Relaxed crystal structures

AlAs (P42/mnm), relaxed in r2SCAN:
{"group": "P4_2/mnm", "cell": {"a": 6.893, "c": 4.035}, "sites": [["Al", "4g", 0.3278, 0.6722, 0], ["As", "4f", 0.3132, 0.3132, 0]]}

AlP (Pbam), relaxed in r2SCAN:
{"group": "Pbam", "cell": {"a": 6.367, "b": 13.565, "c": 3.861}, "sites": [["Al", "4g", 0.0751, 0.0872, 0], ["P", "4g", 0.4564, 0.0794, 0], ["Al", "4h", 0.5936, 0.1611, 0.5], ["P", "4h", 0.9638, 0.1765, 0.5]]}

Al39AsP40 (Cm), relaxed in r2SCAN:
{"group": "Cm", "cell": {"a": 14.379, "b": 19.301, "c": 13.447, "beta": 117.98}, "sites": [["As", "2a", 0.0367, 0, 0.9244], ["Al", "4b", 0.0032, 0.1997, 0.0055], ["Al", "4b", 0.0015, 0.3997, -0.0003], ["Al", "2a", -0.0001, 0.5, 0.2497], ["Al", "4b", -0.0041, 0.0954, 0.2474], ["Al", "4b", 0.0005, 0.2993, 0.2503], ["Al", "2a", -0.0012, 0, 0.4984], ["Al", "4b", 0.0001, 0.2005, 0.499], ["Al", "4b", -0.001, 0.4005, 0.4991], ["Al", "2a", 0, 0.5, 0.7505], ["Al", "4b", -0.0002, 0.1019, 0.7453], ["Al", "4b", 0.0011, 0.3004, 0.7504], ["P", "2a", 0.1918, 0, 0.0949], ["P", "4b", 0.1896, 0.1997, 0.0953], ["P", "4b", 0.1882, 0.4003, 0.0944], ["P", "2a", 0.1868, 0.5, 0.3433], ["P", "4b", 0.1848, 0.1009, 0.3443], ["P", "4b", 0.1876, 0.2999, 0.3441], ["P", "2a", 0.1867, 0, 0.5937], ["P", "4b", 0.1876, 0.2002, 0.5942], ["P", "4b", 0.1871, 0.4004, 0.5938], ["P", "2a", 0.1874, 0.5, 0.8484], ["P", "4b", 0.1878, 0.1011, 0.8429], ["P", "4b", 0.189, 0.3006, 0.8447], ["Al", "2a", 0.2446, 0, 0.2944], ["Al", "4b", 0.2504, 0.1996, 0.2929], ["Al", "4b", 0.2502, 0.3998, 0.2918], ["Al", "2a", 0.2496, 0.5, 0.5405], ["Al", "4b", 0.2498, 0.1, 0.542], ["Al", "4b", 0.2496, 0.2999, 0.5414], ["Al", "2a", 0.2495, 0, 0.7911], ["Al", "4b", 0.2515, 0.201, 0.7917], ["Al", "4b", 0.2469, 0.4022, 0.791], ["Al", "2a", 0.2596, 0.5, 0.0501], ["Al", "4b", 0.254, 0.1015, 0.0413], ["Al", "4b", 0.2511, 0.3006, 0.0427], ["P", "2a", 0.9417, 0, 0.1299], ["P", "4b", 0.9381, 0.1989, 0.1373], ["P", "4b", 0.9398, 0.3996, 0.1354], ["P", "2a", 0.9336, 0.5, 0.3819], ["P", "4b", 0.9372, 0.1006, 0.3858], ["P", "4b", 0.9376, 0.3006, 0.3847], ["P", "2a", 0.9367, 0, 0.6337], ["P", "4b", 0.9369, 0.2019, 0.6328], ["P", "4b", 0.9375, 0.4002, 0.6352], ["P", "2a", 0.937, 0.5, 0.885], ["P", "4b", 0.9365, 0.102, 0.8819], ["P", "4b", 0.9391, 0.2984, 0.886]]}

AlP (P2/m), relaxed in r2SCAN:
{"group": "P2/m", "cell": {"a": 6.363, "b": 3.869, "c": 47.108, "beta": 93.82}, "sites": [["Al", "2m", 0.0864, 0, 0.0249], ["P", "2m", 0.4668, 0, 0.023], ["Al", "2n", 0.6167, 0.5, 0.0469], ["P", "2n", 0.9885, 0.5, 0.0501], ["Al", "2n", 0.1335, 0.5, 0.097], ["P", "2n", 0.5071, 0.5, 0.0944], ["Al", "2m", 0.6454, 0, 0.1187], ["P", "2m", 0.0202, 0, 0.1205], ["Al", "2m", 0.1686, 0, 0.1677], ["P", "2m", 0.5426, 0, 0.1664], ["Al", "2n", 0.6797, 0.5, 0.1904], ["P", "2n", 0.0545, 0.5, 0.1913], ["Al", "2n", 0.2034, 0.5, 0.2387], ["P", "2n", 0.5776, 0.5, 0.238], ["Al", "2m", 0.7147, 0, 0.2618], ["P", "2m", 0.0894, 0, 0.2623], ["Al", "2m", 0.2383, 0, 0.3097], ["P", "2m", 0.6126, 0, 0.3094], ["Al", "2n", 0.7498, 0.5, 0.3331], ["P", "2n", 0.1244, 0.5, 0.3334], ["Al", "2n", 0.2732, 0.5, 0.3809], ["P", "2n", 0.6475, 0.5, 0.3806], ["Al", "2m", 0.7851, 0, 0.4043], ["P", "2m", 0.1596, 0, 0.4047], ["Al", "2m", 0.3084, 0, 0.4522], ["P", "2m", 0.6804, 0, 0.4517], ["Al", "2n", 0.8213, 0.5, 0.4744], ["P", "2n", 0.1962, 0.5, 0.4753]]}

Al16AsP15 (P2/m), relaxed in r2SCAN:
{"group": "P2/m", "cell": {"a": 6.375, "b": 3.876, "c": 53.923, "beta": 93.32}, "sites": [["Al", "2m", 0.0869, 0, 0.0214], ["P", "2m", 0.4633, 0, 0.02], ["Al", "2n", 0.6038, 0.5, 0.0415], ["As", "2n", 0.9849, 0.5, 0.045], ["Al", "2n", 0.132, 0.5, 0.0871], ["P", "2n", 0.5029, 0.5, 0.0837], ["Al", "2m", 0.6399, 0, 0.105], ["P", "2m", 0.0143, 0, 0.1073], ["Al", "2m", 0.16, 0, 0.1484], ["P", "2m", 0.5336, 0, 0.1467], ["Al", "2n", 0.6692, 0.5, 0.1677], ["P", "2n", 0.0439, 0.5, 0.1688], ["Al", "2n", 0.1898, 0.5, 0.2101], ["P", "2n", 0.5637, 0.5, 0.2093], ["Al", "2m", 0.6993, 0, 0.2301], ["P", "2m", 0.0738, 0, 0.2306], ["Al", "2m", 0.2198, 0, 0.272], ["P", "2m", 0.5939, 0, 0.2717], ["Al", "2n", 0.7297, 0.5, 0.2924], ["P", "2n", 0.104, 0.5, 0.2926], ["Al", "2n", 0.25, 0.5, 0.334], ["P", "2n", 0.6242, 0.5, 0.3338], ["Al", "2m", 0.7601, 0, 0.3545], ["P", "2m", 0.1344, 0, 0.3546], ["Al", "2m", 0.2802, 0, 0.3961], ["P", "2m", 0.6545, 0, 0.3959], ["Al", "2n", 0.7907, 0.5, 0.4165], ["P", "2n", 0.1649, 0.5, 0.4168], ["Al", "2n", 0.311, 0.5, 0.4583], ["P", "2n", 0.6829, 0.5, 0.4579], ["Al", "2m", 0.8225, 0, 0.4777], ["P", "2m", 0.1969, 0, 0.4784]]}

Al8AsP7 (P2/m), relaxed in r2SCAN:
{"group": "P2/m", "cell": {"a": 6.391, "b": 3.886, "c": 54.037, "beta": 93.28}, "sites": [["Al", "2m", 0.0741, 0, 0.0221], ["As", "2m", 0.4588, 0, 0.0218], ["Al", "2n", 0.6084, 0.5, 0.0441], ["As", "2n", 0.9858, 0.5, 0.0463], ["Al", "2n", 0.1337, 0.5, 0.0884], ["P", "2n", 0.5048, 0.5, 0.0859], ["Al", "2m", 0.642, 0, 0.1069], ["P", "2m", 0.0159, 0, 0.1084], ["Al", "2m", 0.1616, 0, 0.1495], ["P", "2m", 0.5351, 0, 0.1484], ["Al", "2n", 0.6709, 0.5, 0.1692], ["P", "2n", 0.0452, 0.5, 0.1699], ["Al", "2n", 0.1912, 0.5, 0.2111], ["P", "2n", 0.5649, 0.5, 0.2107], ["Al", "2m", 0.7008, 0, 0.2313], ["P", "2m", 0.0748, 0, 0.2315], ["Al", "2m", 0.2209, 0, 0.2728], ["P", "2m", 0.5948, 0, 0.2727], ["Al", "2n", 0.7307, 0.5, 0.2932], ["P", "2n", 0.1047, 0.5, 0.2933], ["Al", "2n", 0.2508, 0.5, 0.3346], ["P", "2n", 0.6247, 0.5, 0.3346], ["Al", "2m", 0.7607, 0, 0.3551], ["P", "2m", 0.1346, 0, 0.3551], ["Al", "2m", 0.2806, 0, 0.3965], ["P", "2m", 0.6546, 0, 0.3965], ["Al", "2n", 0.7908, 0.5, 0.4169], ["P", "2n", 0.1647, 0.5, 0.417], ["Al", "2n", 0.3108, 0.5, 0.4584], ["P", "2n", 0.6824, 0.5, 0.4582], ["Al", "2m", 0.8223, 0, 0.4778], ["P", "2m", 0.1961, 0, 0.4783]]}

Al16As7P9 (P2/m), relaxed in r2SCAN:
{"group": "P2/m", "cell": {"a": 6.457, "b": 3.927, "c": 54.688, "beta": 93.46}, "sites": [["Al", "2m", 0.0885, 0, 0.021], ["P", "2m", 0.4634, 0, 0.0198], ["Al", "2n", 0.6044, 0.5, 0.0406], ["As", "2n", 0.9838, 0.5, 0.0437], ["Al", "2n", 0.1327, 0.5, 0.0852], ["P", "2n", 0.5026, 0.5, 0.0822], ["Al", "2m", 0.6412, 0, 0.1027], ["P", "2m", 0.0143, 0, 0.1046], ["Al", "2m", 0.1617, 0, 0.1451], ["P", "2m", 0.5342, 0, 0.1438], ["Al", "2n", 0.6714, 0.5, 0.1641], ["P", "2n", 0.0447, 0.5, 0.1649], ["Al", "2n", 0.1925, 0.5, 0.2056], ["P", "2n", 0.5653, 0.5, 0.205], ["Al", "2m", 0.7024, 0, 0.225], ["P", "2m", 0.0757, 0, 0.2255], ["Al", "2m", 0.2239, 0, 0.2663], ["P", "2m", 0.5963, 0, 0.2658], ["Al", "2n", 0.7352, 0.5, 0.2855], ["P", "2n", 0.1065, 0.5, 0.2862], ["Al", "2n", 0.245, 0.5, 0.3275], ["As", "2n", 0.6236, 0.5, 0.3275], ["Al", "2m", 0.7579, 0, 0.3493], ["As", "2m", 0.1353, 0, 0.3497], ["Al", "2m", 0.2799, 0, 0.3922], ["As", "2m", 0.6564, 0, 0.3916], ["Al", "2n", 0.7914, 0.5, 0.4133], ["As", "2n", 0.1686, 0.5, 0.4143], ["Al", "2n", 0.3129, 0.5, 0.4569], ["As", "2n", 0.6874, 0.5, 0.4556], ["Al", "2m", 0.8256, 0, 0.4767], ["As", "2m", 0.2055, 0, 0.4786]]}

Al4AsP3 (P2/m), relaxed in r2SCAN:
{"group": "P2/m", "cell": {"a": 6.411, "b": 3.902, "c": 54.331, "beta": 93.49}, "sites": [["Al", "2m", 0.088, 0, 0.0212], ["P", "2m", 0.4637, 0, 0.0199], ["Al", "2n", 0.6048, 0.5, 0.0411], ["As", "2n", 0.9851, 0.5, 0.0443], ["Al", "2n", 0.1336, 0.5, 0.0861], ["P", "2n", 0.5041, 0.5, 0.0829], ["Al", "2m", 0.6422, 0, 0.1038], ["P", "2m", 0.016, 0, 0.1059], ["Al", "2m", 0.1633, 0, 0.1467], ["P", "2m", 0.5364, 0, 0.1452], ["Al", "2n", 0.673, 0.5, 0.1659], ["P", "2n", 0.0471, 0.5, 0.1668], ["Al", "2n", 0.1946, 0.5, 0.2077], ["P", "2n", 0.568, 0.5, 0.2072], ["Al", "2m", 0.7047, 0, 0.2276], ["P", "2m", 0.0785, 0, 0.2279], ["Al", "2m", 0.226, 0, 0.269], ["P", "2m", 0.5997, 0, 0.2688], ["Al", "2n", 0.7364, 0.5, 0.2891], ["P", "2n", 0.1101, 0.5, 0.2892], ["Al", "2n", 0.2576, 0.5, 0.3303], ["P", "2n", 0.6312, 0.5, 0.3302], ["Al", "2m", 0.7682, 0, 0.3505], ["P", "2m", 0.1415, 0, 0.3506], ["Al", "2m", 0.2909, 0, 0.3916], ["P", "2m", 0.6612, 0, 0.3915], ["Al", "2n", 0.7909, 0.5, 0.412], ["As", "2n", 0.1723, 0.5, 0.4137], ["Al", "2n", 0.3147, 0.5, 0.4567], ["As", "2n", 0.6905, 0.5, 0.4547], ["Al", "2m", 0.828, 0, 0.4762], ["As", "2m", 0.21, 0, 0.4789]]}

Al32AsP31 (Pm), relaxed in r2SCAN:
{"group": "Pm", "cell": {"a": 6.368, "b": 3.872, "c": 53.857, "beta": 93.33}, "sites": [["Al", "1a", 0.0869, 0, 0.0214], ["P", "1a", 0.4642, 0, 0.0204], ["Al", "1b", 0.6044, 0.5, 0.0418], ["As", "1b", 0.9857, 0.5, 0.045], ["Al", "1b", 0.1326, 0.5, 0.0873], ["P", "1b", 0.5038, 0.5, 0.084], ["Al", "1a", 0.6408, 0, 0.1053], ["P", "1a", 0.0153, 0, 0.1075], ["Al", "1a", 0.1609, 0, 0.1487], ["P", "1a", 0.5346, 0, 0.1471], ["Al", "1b", 0.6702, 0.5, 0.1682], ["P", "1b", 0.0449, 0.5, 0.1692], ["Al", "1b", 0.1909, 0.5, 0.2105], ["P", "1b", 0.5649, 0.5, 0.2098], ["Al", "1a", 0.7006, 0, 0.2307], ["P", "1a", 0.0751, 0, 0.2311], ["Al", "1a", 0.2212, 0, 0.2726], ["P", "1a", 0.5954, 0, 0.2722], ["Al", "1b", 0.7311, 0.5, 0.293], ["P", "1b", 0.1056, 0.5, 0.2932], ["Al", "1b", 0.2516, 0.5, 0.3347], ["P", "1b", 0.6259, 0.5, 0.3345], ["Al", "1a", 0.7618, 0, 0.3553], ["P", "1a", 0.1362, 0, 0.3554], ["Al", "1a", 0.2821, 0, 0.3969], ["P", "1a", 0.6564, 0, 0.3968], ["Al", "1b", 0.7926, 0.5, 0.4174], ["P", "1b", 0.1669, 0.5, 0.4177], ["Al", "1b", 0.313, 0.5, 0.4592], ["P", "1b", 0.685, 0.5, 0.4588], ["Al", "1a", 0.8246, 0, 0.4787], ["P", "1a", 0.1992, 0, 0.4794], ["Al", "1a", 0.9153, 0, 0.9781], ["P", "1a", 0.5357, 0, 0.9802], ["Al", "1b", 0.3872, 0.5, 0.9593], ["P", "1b", 0.0156, 0.5, 0.9563], ["Al", "1b", 0.8736, 0.5, 0.9153], ["P", "1b", 0.5, 0.5, 0.9177], ["Al", "1a", 0.3633, 0, 0.8964], ["P", "1a", 0.9887, 0, 0.8948], ["Al", "1a", 0.8433, 0, 0.8535], ["P", "1a", 0.4694, 0, 0.8547], ["Al", "1b", 0.3338, 0.5, 0.8338], ["P", "1b", 0.9591, 0.5, 0.833], ["Al", "1b", 0.8132, 0.5, 0.7916], ["P", "1b", 0.4391, 0.5, 0.7921], ["Al", "1a", 0.3034, 0, 0.7713], ["P", "1a", 0.9289, 0, 0.7709], ["Al", "1a", 0.7829, 0, 0.7295], ["P", "1a", 0.4086, 0, 0.7298], ["Al", "1b", 0.2729, 0.5, 0.709], ["P", "1b", 0.8984, 0.5, 0.7088], ["Al", "1b", 0.7524, 0.5, 0.6673], ["P", "1b", 0.3781, 0.5, 0.6675], ["Al", "1a", 0.2423, 0, 0.6468], ["P", "1a", 0.8679, 0, 0.6466], ["Al", "1a", 0.722, 0, 0.6051], ["P", "1a", 0.3477, 0, 0.6053], ["Al", "1b", 0.2115, 0.5, 0.5846], ["P", "1b", 0.8372, 0.5, 0.5844], ["Al", "1b", 0.6911, 0.5, 0.5428], ["P", "1b", 0.3191, 0.5, 0.5432], ["Al", "1a", 0.1796, 0, 0.5234], ["P", "1a", 0.8049, 0, 0.5227]]}

Al32AsP31 (P-43m), relaxed in r2SCAN:
{"group": "P-43m", "cell": {"a": 10.969}, "sites": [["As", "1a", 0, 0, 0], ["P", "1b", 0.5, 0.5, 0.5], ["P", "3c", 0, 0.5, 0.5], ["P", "3d", 0.5, 0, 0], ["P", "12i", 0.251, 0.251, -0.0001], ["P", "12i", 0.2501, 0.2501, 0.5], ["Al", "4e", 0.128, 0.128, 0.128], ["Al", "4e", 0.625, 0.625, 0.625], ["Al", "12i", 0.3755, 0.3755, 0.1251], ["Al", "12i", 0.125, 0.125, 0.6248]]}
